Relaxed structures: Sb8S9

A uniaxial stress strained Sb8S9 along [1-100]. Positive strain is tensile. The atoms and the rest of the lattice relaxed, so that the only stress is the imposed one.

Sb8S9 (R-3m), relaxed in rev-vdW-DF2 (VASP):
{"group": "R-3m", "cell": {"a": 3.964, "c": 94.065}, "sites": [["S", "3a", 0, 0, 0], ["S", "6c", 0, 0, 0.0621], ["S", "6c", 0, 0, 0.237], ["S", "6c", 0, 0, 0.2993], ["S", "6c", 0, 0, 0.4636], ["Sb", "6c", 0, 0, 0.1148], ["Sb", "6c", 0, 0, 0.1759], ["Sb", "6c", 0, 0, 0.3523], ["Sb", "6c", 0, 0, 0.4103]]}

Sb8S9 (R-3m), relaxed in optPBE-vdW (VASP):
{"group": "R-3m", "cell": {"a": 3.998, "c": 97.593}, "sites": [["S", "3a", 0, 0, 0], ["S", "6c", 0, 0, 0.0624], ["S", "6c", 0, 0, 0.2377], ["S", "6c", 0, 0, 0.3002], ["S", "6c", 0, 0, 0.462], ["Sb", "6c", 0, 0, 0.1138], ["Sb", "6c", 0, 0, 0.1756], ["Sb", "6c", 0, 0, 0.3519], ["Sb", "6c", 0, 0, 0.4101]]}

Sb8S9 (R-3m), -0.8% uniaxial strain along [1-100], relaxed in r2SCAN+D3(BJ) (VASP):
{"group": "C2/m", "cell": {"a": 6.745, "b": 3.939, "c": 32.208, "beta": 93.64}, "sites": [["S", "2a", 0, 0, 0], ["S", "4i", 0.041, 0.5, 0.6152], ["S", "4i", 0.0604, 0, 0.1864], ["S", "4i", 0.1994, 0.5, 0.0993], ["S", "4i", 0.2402, 0, 0.7143], ["Sb", "4i", 0.0932, 0.5, 0.7702], ["Sb", "4i", 0.1113, 0, 0.3402], ["Sb", "4i", 0.1476, 0.5, 0.9445], ["Sb", "4i", 0.1764, 0, 0.5266]]}

Sb8S9 (R-3m), -0.8% uniaxial strain along [1-100], relaxed in rev-vdW-DF2 (VASP):
{"group": "C2/m", "cell": {"a": 6.811, "b": 3.974, "c": 31.536, "beta": 93.82}, "sites": [["S", "2a", 0, 0, 0], ["S", "4i", 0.0372, 0.5, 0.6094], ["S", "4i", 0.0619, 0, 0.1863], ["S", "4i", 0.2004, 0.5, 0.1019], ["S", "4i", 0.2375, 0, 0.7113], ["Sb", "4i", 0.0907, 0.5, 0.7691], ["Sb", "4i", 0.1142, 0, 0.3441], ["Sb", "4i", 0.1473, 0.5, 0.9433], ["Sb", "4i", 0.1758, 0, 0.5278]]}

Sb8S9 (R-3m), -0.8% uniaxial strain along [1-100], relaxed in optPBE-vdW (VASP):
{"group": "C2/m", "cell": {"a": 6.869, "b": 4.008, "c": 32.731, "beta": 93.68}, "sites": [["S", "2a", 0, 0, 0], ["S", "4i", 0.0401, 0.5, 0.6144], ["S", "4i", 0.0612, 0, 0.1871], ["S", "4i", 0.1993, 0.5, 0.0992], ["S", "4i", 0.2393, 0, 0.7133], ["Sb", "4i", 0.0922, 0.5, 0.7698], ["Sb", "4i", 0.1121, 0, 0.341], ["Sb", "4i", 0.1477, 0.5, 0.9445], ["Sb", "4i", 0.1757, 0, 0.5267]]}

Sb8S9 (R-3m), -1.6% uniaxial strain along [1-100], relaxed in r2SCAN+D3(BJ) (VASP):
{"group": "C2/m", "cell": {"a": 6.691, "b": 3.948, "c": 32.315, "beta": 93.24}, "sites": [["S", "2a", 0, 0, 0], ["S", "4i", 0.0421, 0.5, 0.6156], ["S", "4i", 0.0605, 0, 0.1862], ["S", "4i", 0.1989, 0.5, 0.0993], ["S", "4i", 0.2406, 0, 0.7146], ["Sb", "4i", 0.094, 0.5, 0.7704], ["Sb", "4i", 0.111, 0, 0.3399], ["Sb", "4i", 0.1472, 0.5, 0.9446], ["Sb", "4i", 0.1762, 0, 0.5265]]}

Sb8S9 (R-3m), -1.6% uniaxial strain along [1-100], relaxed in rev-vdW-DF2 (VASP):
{"group": "C2/m", "cell": {"a": 6.756, "b": 3.985, "c": 31.627, "beta": 93.44}, "sites": [["S", "2a", 0, 0, 0], ["S", "4i", 0.0376, 0.5, 0.6096], ["S", "4i", 0.0619, 0, 0.1863], ["S", "4i", 0.2002, 0.5, 0.1019], ["S", "4i", 0.2376, 0, 0.7114], ["Sb", "4i", 0.0914, 0.5, 0.7691], ["Sb", "4i", 0.1141, 0, 0.344], ["Sb", "4i", 0.1469, 0.5, 0.9434], ["Sb", "4i", 0.1757, 0, 0.5277]]}

Sb8S9 (R-3m), -1.6% uniaxial strain along [1-100], relaxed in optPBE-vdW (VASP):
{"group": "C2/m", "cell": {"a": 6.813, "b": 4.018, "c": 32.845, "beta": 93.28}, "sites": [["S", "2a", 0, 0, 0], ["S", "4i", 0.0414, 0.5, 0.6147], ["S", "4i", 0.0612, 0, 0.1869], ["S", "4i", 0.1987, 0.5, 0.0991], ["S", "4i", 0.2399, 0, 0.7136], ["Sb", "4i", 0.0931, 0.5, 0.7699], ["Sb", "4i", 0.1115, 0, 0.3407], ["Sb", "4i", 0.1475, 0.5, 0.9446], ["Sb", "4i", 0.1756, 0, 0.5266]]}

Sb8S9 (R-3m), -2.4% uniaxial strain along [1-100], relaxed in r2SCAN+D3(BJ) (VASP):
{"group": "C2/m", "cell": {"a": 6.637, "b": 3.958, "c": 32.416, "beta": 92.8}, "sites": [["S", "2a", 0, 0, 0], ["S", "4i", 0.0452, 0.5, 0.6159], ["S", "4i", 0.059, 0, 0.186], ["S", "4i", 0.1981, 0.5, 0.0992], ["S", "4i", 0.2429, 0, 0.7148], ["Sb", "4i", 0.0966, 0.5, 0.7706], ["Sb", "4i", 0.1087, 0, 0.3396], ["Sb", "4i", 0.147, 0.5, 0.9446], ["Sb", "4i", 0.1761, 0, 0.5265]]}

Sb8S9 (R-3m), -2.4% uniaxial strain along [1-100], relaxed in rev-vdW-DF2 (VASP):
{"group": "C2/m", "cell": {"a": 6.702, "b": 3.994, "c": 31.727, "beta": 93.06}, "sites": [["S", "2a", 0, 0, 0], ["S", "4i", 0.0389, 0.5, 0.6098], ["S", "4i", 0.0616, 0, 0.1861], ["S", "4i", 0.1997, 0.5, 0.1019], ["S", "4i", 0.2384, 0, 0.7116], ["Sb", "4i", 0.0923, 0.5, 0.7692], ["Sb", "4i", 0.1132, 0, 0.3438], ["Sb", "4i", 0.1468, 0.5, 0.9434], ["Sb", "4i", 0.1756, 0, 0.5277]]}

Sb8S9 (R-3m), -2.4% uniaxial strain along [1-100], relaxed in optPBE-vdW (VASP):
{"group": "C2/m", "cell": {"a": 6.758, "b": 4.028, "c": 32.957, "beta": 92.84}, "sites": [["S", "2a", 0, 0, 0], ["S", "4i", 0.0447, 0.5, 0.6151], ["S", "4i", 0.0598, 0, 0.1868], ["S", "4i", 0.1977, 0.5, 0.099], ["S", "4i", 0.2422, 0, 0.7139], ["Sb", "4i", 0.0956, 0.5, 0.7701], ["Sb", "4i", 0.1089, 0, 0.3404], ["Sb", "4i", 0.1475, 0.5, 0.9446], ["Sb", "4i", 0.1754, 0, 0.5266]]}

Sb8S9 (R-3m), -2.4% uniaxial strain along [1-100], other dimensions held, relaxed in r2SCAN+D3(BJ) (VASP):
{"group": "C2/m", "cell": {"a": 6.637, "b": 3.926, "c": 32.116, "beta": 93.95}, "sites": [["S", "2a", 0, 0, 0], ["S", "4i", 0.0375, 0.5, 0.6142], ["S", "4i", 0.0535, 0, 0.1854], ["S", "4i", 0.2045, 0.5, 0.1003], ["S", "4i", 0.242, 0, 0.7143], ["Sb", "4i", 0.0986, 0.5, 0.7706], ["Sb", "4i", 0.1128, 0, 0.3407], ["Sb", "4i", 0.1441, 0.5, 0.9441], ["Sb", "4i", 0.178, 0, 0.5268]]}

Sb8S9 (R-3m), -2.4% uniaxial strain along [1-100], other dimensions held, relaxed in rev-vdW-DF2 (VASP):
{"group": "C2/m", "cell": {"a": 6.701, "b": 3.964, "c": 31.433, "beta": 94.08}, "sites": [["S", "2a", 0, 0, 0], ["S", "4i", 0.0339, 0.5, 0.6087], ["S", "4i", 0.0562, 0, 0.1851], ["S", "4i", 0.2049, 0.5, 0.1029], ["S", "4i", 0.2388, 0, 0.7116], ["Sb", "4i", 0.095, 0.5, 0.7697], ["Sb", "4i", 0.1156, 0, 0.3442], ["Sb", "4i", 0.1443, 0.5, 0.9429], ["Sb", "4i", 0.1772, 0, 0.528]]}

Sb8S9 (R-3m), -2.4% uniaxial strain along [1-100], other dimensions held, relaxed in optPBE-vdW (VASP):
{"group": "C2/m", "cell": {"a": 6.758, "b": 3.998, "c": 32.615, "beta": 93.96}, "sites": [["S", "2a", 0, 0, 0], ["S", "4i", 0.0371, 0.5, 0.6135], ["S", "4i", 0.0542, 0, 0.1859], ["S", "4i", 0.2042, 0.5, 0.1002], ["S", "4i", 0.2413, 0, 0.7135], ["Sb", "4i", 0.0978, 0.5, 0.7703], ["Sb", "4i", 0.1131, 0, 0.3413], ["Sb", "4i", 0.1444, 0.5, 0.9441], ["Sb", "4i", 0.1772, 0, 0.527]]}
